Relaxed point defects in KV3O8 (P21/m)

Each is one defect in a periodic cell, named by the atoms that it adds and removes. Nearby atoms may have rearranged, and its site needn't be the most stable one. Unless it was free, the lattice is the bulk crystal's, which may come from another functional.

Mo in place of one V atom (K6MoO48V17, atomic moments summing to 1 μB), loosely relaxed in r2SCAN:
72
Lattice="5.0037 -8.3934 -0.0104 6.1067 0 -7.6305 8.9042 0 7.5992" pbc="T T T"
O 10.427 -6.324 -7.12
V 8.134 -3.755 -6.21
O 6.452 -0.819 -5.839
O 8.805 -2.091 -5.671
O 13.643 -7.825 -5.089
O 8.654 -4.756 -5.06
K 10.85 -6.384 -4.33
K 5.206 -2.118 -3.269
K 10.173 -2.124 -3.29
O 7.474 -3.618 -2.61
O 12.478 -3.629 -2.608
O 2.485 -0.55 -2.602
O 7.45 -0.56 -2.576
O 7.307 -6.283 -2.01
O 12.32 -6.291 -2
O 14.651 -7.571 -1.822
O 9.667 -7.543 -1.826
O 4.672 -5.027 -1.815
O 9.661 -4.998 -1.844
O 14.664 -5.028 -1.832
V 17.971 -7.957 -1.47
V 7.992 -7.935 -1.461
V 7.99 -4.636 -1.474
V 12.989 -4.637 -1.458
V 12.977 -7.944 -1.445
V 5.418 -6.35 -0.673
V 10.441 -6.269 -0.634
V 15.449 -6.288 -0.638
O 10.71 -2.066 -0.572
O 5.727 -2.145 -0.473
O 6.615 -7.662 -0.073
O 11.587 -7.652 -0.054
O 16.6 -7.665 -0.082
O 11.6 -4.91 -0.077
O 16.606 -4.938 -0.069
O 6.62 -4.945 -0.049
O 3.419 -3.48 0.049
O 13.423 -3.461 0.012
O 8.416 -3.449 0.007
O 3.421 -0.728 0.009
O 8.397 -0.737 0.038
O 13.417 -0.739 0.003
O 9.315 -6.262 0.522
O 14.329 -6.292 0.522
V 4.523 -2.067 0.612
V 9.595 -2.057 0.591
V 14.576 -2.105 0.572
Mo 7.026 -3.791 1.446
V 12.027 -3.746 1.394
V 2.017 -0.441 1.407
V 6.998 -0.409 1.397
V 12.045 -0.442 1.389
O 10.344 -3.355 1.763
O 15.363 -3.365 1.772
O 5.346 -0.844 1.824
O 10.357 -0.812 1.777
O 5.323 -3.431 1.866
O 7.707 -2.111 1.987
O 12.691 -2.096 1.952
O 12.524 -7.815 2.546
O 17.565 -7.827 2.519
O 12.532 -4.759 2.539
O 7.602 -4.842 2.633
K 14.785 -6.265 3.247
K 9.85 -6.417 3.28
K 9.187 -2.072 4.325
O 11.383 -3.627 5.039
O 6.315 -0.559 5.028
O 11.225 -6.294 5.621
O 13.552 -7.601 5.76
V 11.899 -4.642 6.179
O 9.599 -2.098 7.052
